Relaxed structures: P6/mmm YSi2(10-11) on I41/a AgTcO4(001)

5 cells of YSi2(10-11) on 4 of AgTcO4(001), with [10-1-2] along [100]; the film is strained by +2.8% and −1.6% in the plane and −0.6% along its normal. The learned potential PET-MAD placed the film on the substrate, for up to three pairs of terminations. DFT then relaxed up to 6 Å on each side of the interface, with the rest of the substrate held and the rest of the film rigid, and the same atoms of each slab alone.

The strained slab of P6/mmm YSi2(10-11) alone (50 Si and 25 Y atoms), relaxed in r2SCAN+rVV10:
75
Lattice="-10.4532 0 0 -5.2266 -10.4532 0 0 0 25.6" pbc="T T F"
Si -11.444 -8.409 7.111
Si -6.218 -6.319 7.111
Si -11.444 -4.228 7.111
Si -6.218 -2.137 7.111
Si -0.991 -0.047 7.111
Y -8.37 -8.406 7.736
Y -13.596 -6.316 7.736
Y -8.37 -4.225 7.736
Y -3.143 -2.134 7.736
Y -8.37 -0.044 7.736
Si -5.316 -8.404 7.797
Si -10.543 -6.313 7.797
Si -5.316 -4.222 7.797
Si -10.543 -2.132 7.797
Si -5.316 -0.041 7.797
Si -14.433 -8.42 9.799
Si -9.207 -6.33 9.799
Si -3.98 -4.239 9.799
Si -9.206 -2.148 9.799
Si -3.98 -0.058 9.799
Y -11.416 -8.414 10.224
Y -6.189 -6.323 10.224
Y -11.416 -4.233 10.224
Y -6.189 -2.142 10.224
Y -0.963 -0.051 10.224
Si -8.417 -8.417 10.591
Si -3.191 -6.327 10.591
Si -8.417 -4.236 10.591
Si -3.191 -2.145 10.591
Si -8.417 -0.055 10.591
Si -6.929 -8.449 12.376
Si -12.156 -6.358 12.376
Si -6.929 -4.267 12.376
Si -1.703 -2.177 12.376
Si -6.929 -0.086 12.376
Y -14.395 -8.448 12.802
Y -9.168 -6.358 12.802
Y -3.942 -4.267 12.802
Y -9.168 -2.176 12.802
Y -3.942 -0.086 12.802
Si -11.402 -8.448 13.226
Si -6.176 -6.357 13.226
Si -11.402 -4.266 13.226
Si -6.176 -2.176 13.226
Si -0.949 -0.085 13.226
Si -9.845 -8.453 14.98
Si -4.618 -6.362 14.98
Si -9.845 -4.271 14.98
Si -4.618 -2.181 14.98
Si -9.845 -0.09 14.98
Y -6.878 -8.45 15.393
Y -12.104 -6.359 15.393
Y -6.878 -4.268 15.393
Y -1.651 -2.178 15.393
Y -6.878 -0.087 15.393
Si -14.305 -8.453 15.801
Si -9.078 -6.362 15.801
Si -3.852 -4.271 15.801
Si -9.078 -2.181 15.801
Si -3.852 -0.09 15.801
Si -12.921 -8.455 17.737
Si -7.695 -6.364 17.737
Si -2.468 -4.274 17.737
Si -7.695 -2.183 17.737
Si -2.468 -0.092 17.737
Y -9.916 -8.45 17.883
Y -4.69 -6.359 17.883
Y -9.916 -4.269 17.883
Y -4.689 -2.178 17.883
Y -9.916 -0.087 17.883
Si -6.868 -8.453 18.562
Si -12.095 -6.362 18.562
Si -6.868 -4.272 18.562
Si -1.642 -2.181 18.562
Si -6.868 -0.091 18.562
